Relaxed crystal structures

SrTeO3 (Pbca), relaxed in r2SCAN:
{"group": "Pbca", "cell": {"a": 11.659, "b": 11.559, "c": 10.729}, "sites": [["Sr", "8c", 0.2541, 0.9764, 0.0152], ["Sr", "8c", -0.0076, 0.2574, 0.9582], ["Te", "8c", 0.2526, 0.2562, 0.2773], ["Te", "8c", 0.4819, -0.0002, 0.2284], ["O", "8c", 0.3439, 0.1891, 0.4023], ["O", "8c", 0.3541, 0.3614, 0.1962], ["O", "8c", 0.175, 0.3557, 0.3929], ["O", "8c", 0.4341, 0.8752, 0.131], ["O", "8c", 0.6002, 0.069, 0.1367], ["O", "8c", 0.3712, 0.1, 0.1533]]}

Cs4SrO3 (Pbca), relaxed in r2SCAN:
{"group": "Pbca", "cell": {"a": 14.891, "b": 10.54, "c": 12.826}, "sites": [["Sr", "8c", 0, 0.1315, 0.077], ["Cs", "8c", 0.2398, 0.1151, 0.992], ["Cs", "8c", 0.0711, 0.3888, 0.8982], ["Cs", "8c", 0.1214, 0.8548, 0.2003], ["Cs", "8c", 0.8777, -0.1033, 0.2944], ["O", "8c", 0.0583, 0.085, 0.9043], ["O", "8c", 0.1344, 0.1345, 0.1788], ["O", "8c", -0.0674, 0.338, 0.0905]]}

Cs2SrO2 (Pbcn), relaxed in r2SCAN:
{"group": "Pbcn", "cell": {"a": 11.366, "b": 6.822, "c": 6.895}, "sites": [["Sr", "4c", 0, 0.0213, 0.25], ["Cs", "8d", 0.3422, 0.0983, 0.0909], ["O", "8d", 0.1014, 0.184, 0.9841]]}

Sr3Bi2O6 (R3c), relaxed in r2SCANh:
{"group": "R3c", "cell": {"a": 10.215, "c": 13.084}, "sites": [["Sr", "18b", 0.3506, 0.0096, 0.25], ["Bi", "6a", 0, 0, 0.0397], ["Bi", "6a", 0, 0, 0.2897], ["O", "18b", 0.2145, 0.0627, 0.1104], ["O", "18b", 0.845, 1.0314, 0.8761]]}

Sr10(AsO4)6(O2) (P-3), relaxed in r2SCAN:
{"group": "P-3", "cell": {"a": 9.997, "c": 7.358}, "sites": [["Sr", "2d", "1/3", "2/3", 0.0147], ["Sr", "2d", "1/3", "2/3", 0.5179], ["Sr", "6g", 0.0114, 0.2472, 0.7601], ["As", "6g", 0.028, 0.3971, 0.2547], ["O", "2c", 0, 0, 0.103], ["O", "6g", 0.0709, 0.3068, 0.4192], ["O", "6g", 0.1045, 0.3729, 0.061], ["O", "6g", 0.1186, 0.5906, 0.289], ["O", "6g", 0.1653, 0.6815, 0.7587]]}

Sr5V3O13 (P-3), relaxed in r2SCAN:
{"group": "P-3", "cell": {"a": 10.01, "c": 7.359}, "sites": [["Sr", "2d", "1/3", "2/3", 0.0155], ["Sr", "2d", "1/3", "2/3", 0.5181], ["Sr", "6g", 0.0092, 0.2463, 0.7617], ["V", "6g", 0.0288, 0.3972, 0.2559], ["O", "2c", 0, 0, 0.103], ["O", "6g", 0.0735, 0.31, 0.4242], ["O", "6g", 0.1048, 0.367, 0.0639], ["O", "6g", 0.122, 0.594, 0.2848], ["O", "6g", 0.1674, 0.6855, 0.7595]]}

Sr3WO6 (P21/c), relaxed in r2SCAN:
{"group": "P2_1/c", "cell": {"a": 10.159, "b": 5.999, "c": 9.965, "beta": 109.7}, "sites": [["W", "2a", 0, 0, 0], ["W", "2d", 0.5, 0.5, 0], ["Sr", "4e", 0.801, 0.0522, 0.2633], ["Sr", "4e", 0.1681, 0.0623, 0.3884], ["Sr", "4e", 0.3943, -0.0225, 0.1315], ["O", "4e", 0.1485, 0.2036, 0.0999], ["O", "4e", -0.0025, 0.8765, 0.1796], ["O", "4e", 0.1428, 0.7879, 0.0036], ["O", "4e", 0.6062, 0.7739, 0.0759], ["O", "4e", 0.6387, 0.3311, 0.1408], ["O", "4e", 0.4003, 0.5342, 0.1307]]}

Sr3MoO6 (P21/c), relaxed in r2SCAN:
{"group": "P2_1/c", "cell": {"a": 5.809, "b": 6.068, "c": 10.166, "beta": 124.93}, "sites": [["Sr", "2a", 0, 0, 0], ["Sr", "4e", 0.2309, 0.5533, 0.2455], ["Mo", "2d", 0.5, 0, 0.5], ["O", "4e", 0.1854, 0.6728, 0.9549], ["O", "4e", 0.2696, 0.2369, 0.9354], ["O", "4e", 0.3852, 0.5463, 0.7828]]}

Sr3MoO6 (P21/c), relaxed in r2SCAN:
{"group": "P2_1/c", "cell": {"a": 14.456, "b": 5.966, "c": 10.079, "beta": 90.69}, "sites": [["Mo", "2a", 0, 0, 0], ["Mo", "4e", 0.3354, 0.4986, 0.8266], ["Sr", "2b", 0.5, 0, 0], ["Sr", "4e", 0.13, 0.9504, 0.6683], ["Sr", "4e", 0.1146, 0.0647, 0.3299], ["Sr", "4e", 0.2485, 0.9714, -0.0061], ["Sr", "4e", 0.3917, 0.0252, 0.6608], ["O", "4e", 0.0997, 0.1992, 0.0481], ["O", "4e", 0.9973, 0.8806, 0.1796], ["O", "4e", 0.0917, 0.7785, 0.9587], ["O", "4e", 0.3941, 0.7765, 0.861], ["O", "4e", 0.2592, 0.2145, 0.7927], ["O", "4e", 0.4372, 0.3431, 0.8985], ["O", "4e", 0.2384, 0.6706, 0.7352], ["O", "4e", 0.2683, 0.5144, -0.012], ["O", "4e", 0.3802, 0.4438, 0.652]]}
